Relaxed structures: Fm-3m NaBr(110) on Pn-3m Cu2O(110)

1 cell of NaBr(110) on 1 of Cu2O(110), with [1-10] along [001]; the film is strained by +1.8% and +1.8% in the plane and −1.2% along its normal. The learned potential PET-MAD placed the film on the substrate, for up to three pairs of terminations. DFT then relaxed up to 6 Å on each side of the interface, with the rest of the substrate held and the rest of the film rigid, and the same atoms of each slab alone.

The interface (9 Br, 32 Cu, 9 Na and 16 O atoms), relaxed in r2SCAN+rVV10:
66
Lattice="4.2398 0 0 0 5.996 0 0 0 56" pbc="T T F"
Cu 1.817 3.002 7.604
O 2.245 0.005 8.286
O 0.049 3.002 8.257
Cu 3.363 1.411 8.415
Cu 3.365 4.595 8.419
Cu 1.143 0.005 9.733
Cu 0.923 2.997 9.92
O 0.05 0.005 11.233
Cu 3.24 1.518 11.276
O 2.153 3.004 11.3
Cu 3.244 4.486 11.271
Cu 1.06 0 12.755
Cu 1.06 2.998 12.755
O 2.12 0 14.254
Cu 3.18 1.499 14.254
O 0 2.998 14.254
Cu 3.18 4.497 14.254
Cu 1.06 0 15.753
Cu 1.06 2.998 15.753
O 0 0 17.252
Cu 3.18 1.499 17.252
O 2.12 2.998 17.252
Cu 3.18 4.497 17.252
Cu 1.06 0 18.751
Cu 1.06 2.998 18.751
O 2.12 0 20.25
Cu 3.18 1.499 20.25
O 0 2.998 20.25
Cu 3.18 4.497 20.25
Cu 1.06 0 21.749
Cu 1.06 2.998 21.749
O 0 0 23.248
Cu 3.18 1.499 23.248
O 2.12 2.998 23.248
Cu 3.18 4.497 23.248
Cu 1.06 0 24.747
Cu 1.06 2.998 24.747
O 2.171 0.004 26.193
Cu 3.222 1.512 26.191
Cu 3.223 4.492 26.191
O 0.052 3.002 26.282
Cu 0.926 0.007 27.548
Cu 0.938 3.007 27.907
O 3.923 0.012 28.915
Cu 2.897 1.546 29.032
Cu 2.895 4.476 29.033
O 1.887 3.011 29.486
Cu 1.059 0.02 30.157
Na 1.917 3.024 31.733
Br 2.107 0.026 32.174
Br 4.136 3.027 33.901
Na 4.222 0.03 34.099
Na 2.046 3.029 36.002
Br 2.079 0.03 36.092
Na 4.185 0.031 38.115
Br 4.185 3.029 38.115
Br 2.065 0.031 40.173
Na 2.065 3.029 40.173
Na 4.185 0.031 42.231
Br 4.185 3.029 42.231
Br 2.066 0.03 44.304
Na 2.063 3.028 44.258
Br 4.185 3.027 46.322
Na 4.192 0.032 46.446
Na 2.062 3.03 48.212
Br 2.072 0.029 48.431

The strained slab of Fm-3m NaBr(110) alone (9 Br and 9 Na atoms), relaxed in r2SCAN+rVV10:
18
Lattice="4.2398 0 0 0 5.996 0 0 0 30.24" pbc="T T F"
Br 2.059 0.029 6.863
Na 2.059 3.03 7.077
Na 4.178 0.03 8.842
Br 4.177 3.029 8.971
Br 2.055 0.032 10.992
Na 2.056 3.031 11.032
Na 4.175 0.034 13.061
Br 4.175 3.032 13.061
Br 2.055 0.034 15.12
Na 2.055 3.032 15.12
Na 4.175 0.034 17.177
Br 4.175 3.032 17.177
Na 2.053 3.031 19.204
Br 2.055 0.033 19.251
Br 4.175 3.031 21.269
Na 4.182 0.035 21.392
Na 2.052 3.033 23.159
Br 2.062 0.032 23.377
